Relaxed structures: P63/mmc TaS2(0001) on Fd-3m ZnGa2O4(111)

6 cells of TaS2(0001) on 2 of ZnGa2O4(111), with [1-100] along [1-10]; the film is strained by +2.3% and +2.3% in the plane and −1.7% along its normal. The learned potential PET-MAD placed the film on the substrate, for up to three pairs of terminations. DFT then relaxed up to 6 Å on each side of the interface, with the rest of the substrate held and the rest of the film rigid, and the same atoms of each slab alone.

The interface (32 Ga, 64 O, 24 S, 12 Ta and 16 Zn atoms), relaxed in r2SCAN+rVV10:
148
Lattice="-2.9424 5.0964 0 -8.8272 -5.0964 0 0 0 43.2" pbc="T T F"
Ga -5.886 3.393 6.685
Zn -5.973 -3.449 7.386
Zn -2.861 1.744 7.419
O -2.982 -0.127 7.53
O -7.248 2.604 7.547
O -4.54 2.577 7.538
O -10.18 -2.481 7.748
O -7.443 -2.467 7.704
O -8.798 -0.116 7.706
O -0.044 -0.025 7.838
O -5.845 0.022 7.854
Ga -8.789 -3.37 8.697
Ga -7.383 -0.867 8.678
Ga -10.254 -0.83 8.695
Ga -4.491 -0.826 8.882
Ga -5.906 1.618 8.882
Ga -4.317 4.302 8.91
O -2.935 -1.694 9.729
O -8.808 -1.688 9.835
O -7.503 -4.332 9.974
O -5.855 -1.556 10.011
O -7.217 0.804 10.012
O -4.504 0.796 9.989
O -1.366 0.766 10.013
O -2.961 3.531 10.014
Zn -5.932 -3.425 10.64
Zn -2.898 1.725 10.676
Ga -8.792 -5.076 11.216
Ga -5.921 -0.02 11.243
Zn -8.835 -1.703 11.764
Zn -2.934 -1.694 11.822
O -8.827 -3.553 12.492
O -10.433 -0.772 12.492
O -7.222 -0.772 12.492
O -4.548 -0.772 12.492
O -1.337 -0.772 12.492
O -5.885 1.544 12.492
O -5.885 -3.398 12.602
O -2.942 1.699 12.602
Ga -7.356 -4.247 13.639
Ga -5.885 -1.699 13.639
Ga -7.356 0.849 13.639
Ga -4.414 0.849 13.639
Ga -1.471 0.849 13.639
Ga -2.942 3.398 13.639
O -5.885 0 14.676
O 0 0 14.676
O -7.222 -2.626 14.785
O -4.548 -2.626 14.785
O -8.827 0.155 14.785
O -2.942 0.155 14.785
O -4.279 2.471 14.785
O -1.606 2.471 14.785
Zn -8.827 -1.699 15.441
Zn -2.942 -1.699 15.441
Ga -5.885 -3.398 16.041
Ga -2.942 1.699 16.041
Zn -5.885 0 16.642
Zn 0 0 16.642
O -7.222 -4.169 17.297
O -5.885 -1.854 17.297
O -7.49 0.927 17.297
O -4.279 0.927 17.297
O -1.605 0.927 17.297
O -2.942 3.243 17.297
O -8.827 -1.699 17.407
O -2.942 -1.699 17.407
Ga -7.356 -2.548 18.444
Ga -4.414 -2.548 18.444
Ga -8.827 0 18.444
Ga -2.942 0 18.444
Ga -4.414 2.548 18.444
Ga -1.471 2.548 18.444
O -5.885 -3.398 19.48
O -2.942 1.699 19.48
O -8.827 -3.243 19.59
O -10.164 -0.927 19.59
O -7.49 -0.927 19.59
O -4.279 -0.927 19.59
O -1.605 -0.927 19.59
O -5.885 1.854 19.59
Zn -8.824 -5.095 20.303
Zn -5.889 -0.002 20.253
Ga -2.919 -1.685 20.834
Ga -8.854 -1.714 20.858
Zn -5.92 -3.418 21.423
Zn -2.911 1.717 21.449
O -10.156 -2.466 22.107
O -7.481 -2.47 22.074
O -4.308 -2.486 22.065
O -8.822 -0.146 22.073
O -2.952 -0.147 22.072
O -4.546 2.614 22.072
O -5.886 0 22.271
O -2.954 5.088 22.254
Ga -7.415 -0.883 23.182
Ga -4.36 -0.87 23.191
Ga -5.877 1.757 23.191
Ga -8.841 -3.414 23.363
Ga -10.319 -0.853 23.363
Ga -1.464 -0.846 23.357
O -8.795 -1.681 24.244
O -2.976 -1.718 24.22
O -7.439 -4.294 24.324
O -5.876 -1.559 24.44
O -7.232 0.79 24.438
O -4.537 0.78 24.444
O -1.406 0.791 24.355
O -2.959 3.481 24.355
Zn -5.935 -3.425 24.902
Zn -2.897 1.723 24.92
Ga -5.889 0.001 25.405
S -8.843 -1.718 27.447
S -8.836 1.671 27.45
S -2.97 1.676 27.447
S -5.911 3.361 27.441
S -2.956 5.06 27.387
S -5.909 -0.017 27.619
Ta -0.955 1.621 28.949
Ta -6.933 -1.814 29.033
Ta -3.839 -0.065 29.027
Ta -9.88 -0.029 28.963
Ta -3.947 3.43 28.963
Ta -6.918 1.769 29.05
S -8.886 -1.725 30.51
S -5.906 -0.022 30.472
S -8.863 1.637 30.536
S -2.947 1.708 30.471
S -2.963 5.071 30.526
S -5.868 3.371 30.57
S -7.902 -3.401 33.491
S -4.96 -1.702 33.491
S -7.902 -0.003 33.491
S -2.018 -0.003 33.491
S -4.96 1.695 33.491
S -2.018 3.394 33.491
Ta -6.922 -1.702 35.011
Ta -9.865 -0.003 35.011
Ta -3.98 -0.003 35.011
Ta -6.922 1.696 35.011
Ta -1.038 1.696 35.011
Ta -3.98 3.395 35.011
S -7.902 -3.403 36.547
S -4.96 -1.704 36.547
S -7.902 -0.005 36.547
S -2.018 -0.005 36.547
S -4.96 1.693 36.547
S -2.018 3.392 36.547

The strained slab of P63/mmc TaS2(0001) alone (24 S and 12 Ta atoms), relaxed in r2SCAN+rVV10:
36
Lattice="-2.9424 5.0964 0 -8.8272 -5.0964 0 0 0 22.4" pbc="T T F"
S -5.923 -3.413 6.649
S -8.865 -1.714 6.648
S -2.98 -1.714 6.649
S -5.923 -0.016 6.649
S -0.039 -0.015 6.649
S -2.98 1.683 6.649
Ta -6.901 -1.721 8.184
Ta -9.844 -0.022 8.184
Ta -3.959 -0.022 8.185
Ta -6.901 1.677 8.184
Ta -1.015 1.678 8.184
Ta -3.957 3.375 8.184
S -5.924 -3.412 9.71
S -8.867 -1.713 9.711
S -2.982 -1.713 9.71
S -5.925 -0.014 9.71
S -0.04 -0.014 9.71
S -2.982 1.684 9.71
S -7.911 -3.405 12.693
S -4.968 -1.707 12.693
S -7.911 -0.008 12.693
S -2.026 -0.008 12.693
S -4.968 1.691 12.693
S -2.026 3.39 12.693
Ta -6.931 -1.706 14.213
Ta -9.873 -0.007 14.213
Ta -3.988 -0.007 14.213
Ta -6.931 1.692 14.213
Ta -1.046 1.692 14.213
Ta -3.988 3.39 14.213
S -7.911 -3.407 15.749
S -4.968 -1.709 15.749
S -7.911 -0.01 15.749
S -2.026 -0.01 15.749
S -4.968 1.689 15.749
S -2.026 3.388 15.749
